Relaxed structures from a DFT study of an O vacancy near the interface of amorphous Al2O3 on amorphous InGaZn4O7

They can include metastable forms and reference structures, such as a clean host or a free molecule. Learned potentials proposed many of the starting structures, and made any amorphous part.

A periodic cell (Al104Ga22In22O309Zn88, charge +2), relaxed in HSE06:
545
Lattice="11 11 0 -11 11 0 0 0 25.5228" pbc="T T T"
O 2.193 11.31 0.007
Al -7.377 12.342 0.02
Al 3.629 12.348 0.021
Zn 3.572 15.39 0.021
Zn 3.586 4.354 0.054
Zn 0.554 1.336 0.179
Zn 2.344 6.886 0.223
O -2.419 7.777 0.174
Zn 0.561 12.328 0.15
O -5.471 14.872 0.157
O 5.512 14.875 0.157
O -2.444 18.76 0.202
Al -0.304 4.593 0.321
Al -0.303 15.584 0.306
Zn 2.258 17.974 0.345
Zn -0.455 7.912 0.428
Zn 5.107 8.642 0.378
Zn -5.914 8.656 0.353
Zn -0.477 18.894 0.357
Ga -4.343 11.51 0.476
Ga 6.65 11.499 0.503
In -3.415 5.847 0.649
O -3.986 9.743 0.564
O 7.007 9.728 0.604
In -3.434 16.832 0.626
O -7.801 8.849 0.766
O 3.212 8.803 0.755
O 3.007 5.605 1.423
O -4.99 7.224 1.397
O 6.036 7.196 1.448
Zn -2.376 13.321 1.377
Zn 8.62 13.303 1.408
O 3.001 16.609 1.415
O -7.039 12.876 1.676
O 3.966 12.867 1.681
O -0.573 1.554 1.825
O -0.564 12.571 1.81
O -3.235 3.972 2.048
O -3.231 15.024 2.019
O -0.139 4.489 2.106
O 0.82 7.623 2.115
In -3.264 8.461 2.099
In 7.74 8.455 2.147
O -4.107 12.374 2.083
O 6.867 12.352 2.116
O -0.128 15.484 2.088
O 0.878 18.603 2.056
In 5.723 14.202 2.244
Zn -6.524 6.526 2.344
In -5.273 14.196 2.25
Zn 4.462 6.524 2.377
Zn 1.343 5.742 2.523
O -2.394 6.581 2.542
Zn 1.37 16.7 2.546
Zn -8.645 8.912 2.593
Zn 2.341 8.872 2.556
O -2.247 17.633 2.616
Zn -0.34 10.907 2.751
Zn 10.656 10.915 2.816
O -1.482 9.356 2.967
O -9.346 10.709 3.03
O 1.66 10.678 3.016
Ga -7.95 11.979 3.019
Ga 3.046 11.96 3
Zn 0.324 2.818 3.136
Zn 0.344 13.81 3.135
O -1.502 20.365 3.064
O -6.118 15.875 3.302
O 4.878 15.885 3.294
Zn -0.53 18.667 3.434
In -2.098 4.827 3.626
Zn -0.522 7.698 3.557
O -7.197 7.915 3.588
O 3.772 7.912 3.614
O -4.053 9.592 3.638
In -2.051 15.816 3.59
O 6.953 9.516 3.73
O 2.172 2.465 3.772
O -6.611 11.018 3.816
O 4.38 11.01 3.829
Zn -4.683 11.63 3.82
O 2.177 13.431 3.791
Zn 6.292 11.655 3.856
O -5.399 13.508 4.324
O 1.917 5.501 4.42
Zn -5.728 8.945 4.426
Zn 5.203 8.999 4.419
O 5.507 13.548 4.353
O 1.933 16.458 4.442
In 3.383 3.914 4.608
Ga -2.373 9.993 4.604
O -0.766 14.488 4.643
In 3.453 14.853 4.592
O -0.821 3.4 4.675
Ga 8.623 10.005 4.703
Zn -5.256 5.728 4.834
O -0.748 11.165 4.775
O 10.249 11.166 4.82
Zn -5.219 16.729 4.821
O 0.97 19.412 4.752
O 0.916 8.411 4.903
O -1.086 6.327 4.999
Zn 1.049 10.367 5.021
Zn 2.65 18.287 5.033
Zn 2.597 7.325 5.09
Zn -9.938 10.378 5.075
O -1.082 17.432 5.132
O -3.399 15.971 5.25
O -3.444 5.004 5.284
O -3.349 11.39 5.4
O 7.615 11.43 5.375
O -4.652 7.378 5.557
In 0.346 4.853 5.712
O 6.415 7.332 5.663
Zn -6.753 11.489 5.691
Zn 4.145 11.491 5.699
O -2.092 8.646 5.834
In 0.381 15.834 5.76
Ga -2.88 6.849 5.906
Zn 9.397 12.594 5.922
Ga -2.839 17.745 5.941
Zn -1.628 12.418 6.037
O -6.349 15.637 6.018
In -4.555 14.178 6.129
O 4.601 15.656 6.074
O -2.075 19.774 6.149
O -6.009 9.711 6.196
O 4.952 9.721 6.196
O -8.604 11.232 6.177
O 2.317 11.176 6.223
In 6.401 14.228 6.185
In -0.087 18.945 6.476
O 1.77 3.591 6.616
In -0.263 7.996 6.613
O 1.733 14.557 6.717
O 3.199 18.684 6.829
O 3.265 7.675 6.87
Zn -4.438 10.75 6.9
Zn 6.449 10.882 6.861
Zn 1.491 1.683 6.96
O -5.635 12.433 7.01
O 5.232 12.485 6.996
Zn 1.466 12.636 7.06
O 8.133 13.443 7.147
Zn -5.699 8.092 7.223
Zn 5.308 8.089 7.249
O -2.796 13.492 7.168
O 0.478 6.17 7.389
Zn -8.191 9.584 7.404
Zn 2.796 9.56 7.438
O 0.499 17.161 7.451
O 0.78 20.433 7.523
O -0.319 1.491 7.565
O -0.342 12.391 7.646
O -2.325 6.868 7.736
O 0.819 9.265 7.766
O -2.434 17.802 7.82
Zn 4.617 5.093 7.898
Zn 4.625 16.094 7.98
O -4.827 14.983 8.117
Zn 2.197 6.804 8.217
O 6.206 15.037 8.188
Zn 2.311 17.757 8.243
In 8.443 8.822 8.314
O -4.304 9.611 8.436
O 6.626 9.647 8.358
Ga 1.94 3.83 8.492
O -5.445 6.733 8.548
Zn -1.316 2.853 8.553
Zn -6.796 12.187 8.562
Zn 4.2 12.174 8.631
Zn -1.306 13.86 8.579
Ga 1.897 14.806 8.567
Zn 0.09 21.873 8.59
O 5.595 6.732 8.687
Zn 0.065 10.771 8.682
Zn -3.819 16.547 8.693
Zn -3.726 5.612 8.829
Zn -4.052 13.329 8.763
Zn 6.973 13.395 8.827
O 3.05 5.16 8.928
Zn -0.793 5.707 8.947
O -7.183 10.303 8.92
O -8.486 13.104 8.854
O 2.493 13.091 8.926
O 3.808 10.277 8.967
Zn -0.818 16.757 9.008
In -2.73 8.493 9.09
O 3.057 16.086 9.129
O 0.362 3.99 9.395
O -2.25 4.446 9.355
O 0.283 14.995 9.418
O -2.341 15.553 9.397
O 9.454 10.118 9.521
O -1.55 10.1 9.662
O -5.339 12.396 9.921
O 5.682 12.388 9.929
O 2.355 18.71 9.854
O 2.558 7.6 9.955
Zn 5.655 10.107 10.104
Zn -5.348 10.216 10.087
O 8.545 13.015 10.077
O -2.473 13.058 10.086
O -9.872 10.926 10.229
O -0.463 7.07 10.277
Zn 4.556 7.079 10.282
O 1.125 10.959 10.328
O -3.458 7.088 10.41
Zn -5.48 7.256 10.412
O -0.551 18.03 10.436
In -8.171 9.59 10.673
In 2.791 9.637 10.74
Ga 8.493 11.3 10.711
Ga -2.488 11.348 10.761
In -8.9 12.648 10.933
In 2.136 12.68 11.023
Ga -2.594 3.655 11.123
Ga 1.159 7.193 11.093
Ga -2.646 14.686 11.076
Ga 1.15 18.217 11.103
O -6.261 8.819 11.243
O 4.686 8.777 11.257
O 7.133 10.331 11.337
Zn 3.489 16.065 11.285
Zn -0.285 20.83 11.267
Zn 0.343 4.37 11.357
Zn -0.302 9.883 11.373
O -3.879 10.407 11.365
Ga -5.64 13.413 11.409
Ga 5.396 13.427 11.413
O -4.438 14.839 11.433
O 6.597 14.851 11.395
Zn 0.372 15.392 11.428
O -7.347 14.085 11.461
O 3.697 14.146 11.483
Zn -1.996 6.949 11.711
O -7.557 11.288 11.806
O 3.491 11.314 11.843
O -1.441 4.929 11.851
O -1.456 15.858 11.896
O -6.041 6.128 11.961
O 4.864 6.099 12.023
O 1.192 8.782 12.006
O 9.737 11.298 12.049
O 1.2 19.815 12.005
O 0.665 2.604 12.098
Zn 3.396 4.863 12.056
O -1.296 11.381 12.139
O 0.676 13.633 12.143
O 1.72 16.712 12.056
Zn -1.643 17.853 12.123
O 1.611 5.72 12.155
O -1.591 8.667 12.612
O -1.585 19.67 12.678
Zn -4.519 5.289 12.802
Zn -4.619 16.25 12.837
O -2.488 2.616 12.916
Ga -0.829 1.799 12.982
Zn -6.268 7.841 12.995
Zn 4.758 7.862 13.014
Zn -3.266 9.596 13.012
Zn 7.748 9.61 13.02
Ga -0.808 12.862 13.072
O -2.494 13.71 13.057
O -5.423 12.602 13.171
O 5.635 12.618 13.159
Al -6.969 11.508 13.42
Al 4.113 11.536 13.45
O -2.993 6.249 13.629
O -3.029 17.165 13.627
Zn 0.026 8.63 13.689
Zn 0.097 19.689 13.693
Zn -1.34 5.28 13.804
O 2.991 7.524 13.894
Zn -1.792 15.711 13.855
O 3.005 18.53 13.884
Al 1.964 17.07 14.048
Zn 1.475 2.74 14.142
O 2.819 4.473 14.143
Al 1.93 6.095 14.099
O 6.384 8.332 14.098
O -4.629 8.37 14.095
Ga 7.135 13.417 14.13
Zn 4.314 14.245 14.129
Ga -3.916 13.301 14.174
Zn 1.538 13.724 14.19
O 2.752 15.437 14.229
O 0.245 17.798 14.153
O 0.192 6.768 14.26
O -7.919 12.654 14.255
O 3.164 12.668 14.289
Zn -6.671 14.125 14.254
O 0.091 1.276 14.413
O -0.245 3.921 14.438
O -6.773 9.992 14.357
O 4.245 9.975 14.353
O 0.185 12.236 14.407
O -4.799 15.008 14.398
O 6.205 15.06 14.354
O -0.313 14.834 14.475
O -3.777 10.707 14.606
O 7.232 10.655 14.614
O -9.702 9.722 14.833
O 1.262 9.657 14.836
Al -3.431 7.33 14.987
Al -8.134 8.911 14.961
Al 2.863 8.915 14.957
Al -3.412 18.31 14.985
Al -5.195 9.796 15.251
Al 5.815 9.775 15.265
Al -10.632 11.048 15.565
Al 0.38 11.015 15.573
O -3.181 12.887 15.833
O 7.817 12.897 15.787
O -1.928 18.826 15.827
O -1.964 7.846 15.867
O 1.709 16.946 15.942
O 4.341 5.688 16.034
O 1.757 5.945 15.964
O -1.274 10.43 15.971
O 9.726 10.427 15.962
Al -2.864 11.176 16.022
Al 8.142 11.19 15.998
O 4.324 16.707 16.023
Al 0.099 17.77 15.951
Al 0.15 6.757 16.064
Al 2.948 15.47 16.15
Al -5.09 15.788 16.094
Al 5.889 15.789 16.07
Al -0.156 3.879 16.16
Al 2.972 4.46 16.184
O -4.225 6.401 16.224
O -6.407 14.236 16.23
O 4.617 14.258 16.184
Al -0.134 14.904 16.193
O -4.21 17.395 16.225
O 1.563 3.263 16.268
O 1.549 14.247 16.292
O -7.82 8.38 16.597
O 3.181 8.383 16.597
O -5.647 11.184 16.566
O 5.352 11.17 16.562
O -0.906 16.489 16.633
O -0.89 5.478 16.655
O -4.641 8.912 16.692
O 6.378 8.902 16.703
O -3.594 4.186 16.983
Al -1.265 8.98 16.989
O -3.585 15.187 16.999
O 0.341 19.215 17.024
Al -1.259 19.975 16.971
O 0.344 8.219 17.073
O -10.106 11.591 17.065
O 0.913 11.554 17.074
Al 4.868 12.792 17.13
O -1.117 2.953 17.24
Al -6.129 12.776 17.191
O -1.11 13.973 17.263
Al 3.54 17.502 17.447
Al 1.646 2.018 17.549
Al 3.551 6.51 17.451
Al -2.993 13.577 17.543
Al 7.993 13.572 17.518
Al -2.43 5.363 17.584
Al 1.648 12.997 17.553
Al -2.408 16.358 17.599
O 7.753 10.989 17.734
Al -4.572 7.459 17.79
Al 6.442 7.463 17.804
Al 1.929 8.654 17.843
O -3.252 10.967 17.752
Al 1.91 19.635 17.823
O 3.063 15.754 17.938
O 3.074 4.76 17.957
Al -4.91 10.235 17.981
Al 6.099 10.246 17.983
O -7.702 12.527 17.971
O 3.313 12.528 17.953
O 6.2 13.346 18.218
O -4.792 13.358 18.245
O -5.959 6.557 18.456
O 5.051 6.559 18.458
O -3.215 6.604 18.574
O 2.431 7.202 18.638
O -3.204 17.601 18.576
O 2.422 18.199 18.637
O -1.495 9.43 18.687
O -1.502 20.425 18.674
O -8.798 10.028 18.825
O 2.231 10.038 18.841
O 1.113 2.966 18.932
O 1.121 13.943 18.944
O 8.83 12.893 19.049
Al -0.783 3.085 19.101
O -1.836 4.571 19.133
O -5.017 8.817 19.077
O 5.997 8.821 19.082
O -2.16 12.883 19.057
Al -0.772 14.079 19.114
Al -2.044 11.129 19.245
Al 8.955 11.137 19.234
O -1.833 15.566 19.151
O -5.904 11.137 19.313
O 5.107 11.129 19.329
Al -7.67 11.31 19.251
Al 3.348 11.335 19.256
Al 2.521 4.201 19.507
Al 2.524 15.194 19.492
Al -5.241 14.117 19.749
Al 5.757 14.104 19.727
O -4.538 4.697 20.072
O 1.143 5.303 20.081
Al -5.798 5.933 20.097
Al 5.201 5.943 20.105
Al -0.981 8.503 20.078
O -7.04 14.13 20.117
O 3.961 14.118 20.104
O -4.538 15.708 20.086
O 1.145 16.295 20.077
Al -0.995 19.507 20.076
Al -2.823 5.634 20.17
O 0.745 8.411 20.154
Al -2.82 16.635 20.18
O 0.73 19.407 20.159
Al 2.032 6.963 20.342
O -0.309 11.247 20.272
O 10.678 11.248 20.266
Al 2.029 17.961 20.339
Al -9.82 10.141 20.419
Al 1.195 10.146 20.425
O -1.663 7 20.476
O -1.672 18.006 20.485
Al -5.947 8.64 20.572
Al 5.057 8.653 20.573
O -3.233 10.817 20.56
O 7.774 10.822 20.56
O 3.579 16.581 20.644
O 3.578 5.592 20.65
O -8.546 11.405 20.785
O 2.464 11.418 20.791
O -0.457 3.025 20.942
Al -4.887 11.348 20.851
Al 6.12 11.351 20.86
O -7.676 8.335 20.977
O 3.327 8.343 20.976
O -0.454 14.021 20.95
O -5.133 7.161 21.201
O 5.864 7.171 21.207
O -5.088 13.068 21.159
O 5.914 13.071 21.151
Al 0.571 4.362 21.424
Al 0.583 15.356 21.421
O -5.697 9.994 21.649
Al -0.247 1.425 21.668
O -1.472 9.191 21.651
O 5.316 9.992 21.665
Al -0.241 12.42 21.67
O -1.478 20.192 21.66
Al 4.267 13.636 21.845
Al -6.735 13.635 21.852
O -2.631 5.56 22.036
O 2.198 14.756 22.041
O -2.63 16.559 22.042
O 2.189 3.777 22.053
O 1.841 6.644 22.142
O 1.845 17.641 22.139
Al -1.974 7.306 22.195
Al -2.584 10.492 22.227
Al 8.413 10.498 22.233
Al -1.97 18.302 22.207
O -10.05 10.081 22.359
O 0.966 10.069 22.361
Al 3.287 5.345 22.515
O -1.756 12.133 22.519
O 9.249 12.131 22.536
Al 3.293 16.335 22.506
Al -8.645 11.319 22.573
Al 2.364 11.319 22.577
Al -8.012 8.069 22.744
Al 2.98 8.084 22.736
O -7.039 12.151 22.769
O 3.97 12.154 22.777
O -6.283 15.087 22.82
O 4.721 15.082 22.821
O 1.078 1.621 22.927
O 1.079 12.607 22.938
O -0.211 4.822 22.962
O -3.363 7.94 23.019
O 7.641 7.926 23.037
O -4.154 11.323 22.993
O 6.849 11.33 22.997
O -0.205 15.818 22.954
Al -5.019 7.221 23.09
Al 5.977 7.228 23.093
O -6.781 6.826 23.166
O 4.211 6.844 23.175
Al -2.043 4.592 23.342
O -0.567 7.5 23.277
Al -2.028 15.579 23.33
O -0.559 18.499 23.286
Al -0.375 9.315 23.37
Al -5.924 10.568 23.373
Al 5.08 10.576 23.383
O -3.437 14.387 23.391
O 7.566 14.383 23.407
Al -0.382 20.319 23.36
O -7.739 9.851 23.479
O 3.272 9.854 23.488
Al -3.096 12.666 23.529
Al 0.805 6.363 23.635
Al 7.909 12.665 23.552
Al 0.831 17.357 23.64
Al 1.647 3.265 23.765
Al 1.651 14.263 23.759
O 8.964 9.949 23.903
O -2.024 9.956 23.892
Al -4.952 15.216 23.993
Al 6.049 15.218 24.001
O 2.296 5.108 24.101
O -5.242 8.877 24.08
O 5.771 8.878 24.102
O 2.285 16.089 24.08
O -4.459 5.88 24.221
O 1.926 7.891 24.194
O -4.483 16.882 24.225
O 1.943 18.874 24.21
Al -3.286 8.9 24.551
Al 7.703 8.894 24.565
O -7.985 13.731 24.75
O 3.006 13.731 24.761
Al -8.88 9.576 24.99
Al 2.127 9.57 24.999
O 0.396 3.166 25.092
O -1.916 4.756 25.12
O 0.306 9.558 25.083
O -5.946 11.412 25.073
O 5.059 11.409 25.083
O 0.386 14.157 25.073
O -1.918 15.753 25.109
O 0.3 20.546 25.071
O -2.973 12.485 25.251
O 8.018 12.472 25.276
O 0.369 6.159 25.418
O 0.358 17.148 25.404
O -8.823 11.32 25.505
